Relaxed structures from a DFT study of the Ca vacancy on Ca-terminated C15 Al2Ca(100)

They can include metastable forms and reference structures, such as a clean host or a free molecule. Learned potentials proposed many of the starting structures, and made any amorphous part.

A slab (Al40Ca23), relaxed in r2SCAN with the first 28 atoms held:
63
Lattice="11.2896 0 0 0 11.2896 0 0 0 25" pbc="T T F"
Ca 2.822 0 6.5
Ca 8.467 0 6.5
Ca 2.822 5.645 6.5
Ca 8.467 5.645 6.5
Al 0 1.411 7.498
Al 5.645 1.411 7.498
Al 0 4.234 7.498
Al 5.645 4.234 7.498
Al 0 7.056 7.498
Al 5.645 7.056 7.498
Al 0 9.878 7.498
Al 5.645 9.878 7.498
Ca 2.822 2.822 8.496
Ca 8.467 2.822 8.496
Ca 2.822 8.467 8.496
Ca 8.467 8.467 8.496
Al 1.411 0 9.494
Al 4.234 0 9.494
Al 7.056 0 9.494
Al 9.878 0 9.494
Al 1.411 5.645 9.494
Al 4.234 5.645 9.494
Al 7.056 5.645 9.494
Al 9.878 5.645 9.494
Ca 0 2.822 10.492
Ca 5.645 2.822 10.492
Ca 0 8.467 10.492
Ca 5.645 8.467 10.492
Al 2.822 1.411 11.528
Al 8.467 1.409 11.48
Al 2.822 4.234 11.528
Al 8.467 4.235 11.48
Al 2.823 7.059 11.539
Al 8.467 7.071 11.489
Al 2.823 9.876 11.539
Al 8.467 9.864 11.489
Ca 0.014 5.656 12.489
Ca 5.631 5.655 12.489
Ca 0.014 11.279 12.488
Ca 5.631 11.279 12.489
Al 7.094 2.822 13.436
Al 9.841 2.822 13.436
Al 1.387 2.823 13.514
Al 4.257 2.823 13.515
Al 1.433 8.467 13.6
Al 4.212 8.467 13.601
Al 7.05 8.467 13.598
Al 9.884 8.467 13.598
Ca 8.467 5.656 14.411
Ca 8.467 11.278 14.411
Ca 2.822 0.139 14.606
Ca 2.823 5.507 14.606
Al 5.755 1.444 15.391
Al 11.18 1.443 15.392
Al 5.755 4.201 15.391
Al 11.179 4.201 15.392
Al 0.015 6.987 15.538
Al 5.63 6.986 15.538
Al 0.016 9.948 15.538
Al 5.629 9.949 15.538
Ca 8.467 2.822 16.457
Ca 2.822 8.467 16.535
Ca 8.467 8.467 16.518

A slab (Al40Ca23), relaxed in r2SCAN with the first 28 atoms held:
63
Lattice="11.2896 0 0 0 11.2896 0 0 0 25" pbc="T T F"
Ca 2.822 0 6.5
Ca 8.467 0 6.5
Ca 2.822 5.645 6.5
Ca 8.467 5.645 6.5
Al 0 1.411 7.498
Al 5.645 1.411 7.498
Al 0 4.234 7.498
Al 5.645 4.234 7.498
Al 0 7.056 7.498
Al 5.645 7.056 7.498
Al 0 9.878 7.498
Al 5.645 9.878 7.498
Ca 2.822 2.822 8.496
Ca 8.467 2.822 8.496
Ca 2.822 8.467 8.496
Ca 8.467 8.467 8.496
Al 1.411 0 9.494
Al 4.234 0 9.494
Al 7.056 0 9.494
Al 9.878 0 9.494
Al 1.411 5.645 9.494
Al 4.234 5.645 9.494
Al 7.056 5.645 9.494
Al 9.878 5.645 9.494
Ca 0 2.822 10.492
Ca 5.645 2.822 10.492
Ca 0 8.467 10.492
Ca 5.645 8.467 10.492
Al 8.458 1.421 11.464
Al 8.466 4.238 11.492
Al 8.466 7.052 11.492
Al 8.458 9.868 11.464
Al 2.834 1.417 11.55
Al 2.823 4.239 11.558
Al 2.823 7.05 11.558
Al 2.834 9.873 11.55
Ca 0.032 0 12.429
Ca 5.614 0 12.49
Ca 0.023 5.645 12.535
Ca 5.623 5.645 12.515
Al 7.088 2.831 13.482
Al 9.853 2.799 13.467
Al 7.088 8.459 13.482
Al 9.853 8.491 13.467
Al 1.416 2.808 13.558
Al 4.225 2.827 13.577
Al 1.415 8.481 13.558
Al 4.225 8.463 13.576
Ca 8.448 0 14.355
Ca 8.499 5.645 14.488
Ca 2.823 0 14.694
Ca 2.793 5.645 14.765
Al 11.184 1.333 15.348
Al 11.184 9.957 15.348
Al 5.734 1.414 15.417
Al 5.728 4.226 15.426
Al 5.728 7.064 15.426
Al 5.734 9.876 15.416
Al 11.23 4.084 15.47
Al 11.23 7.206 15.47
Ca 8.458 2.774 16.497
Ca 8.458 8.516 16.496
Ca 10.698 5.645 17.979
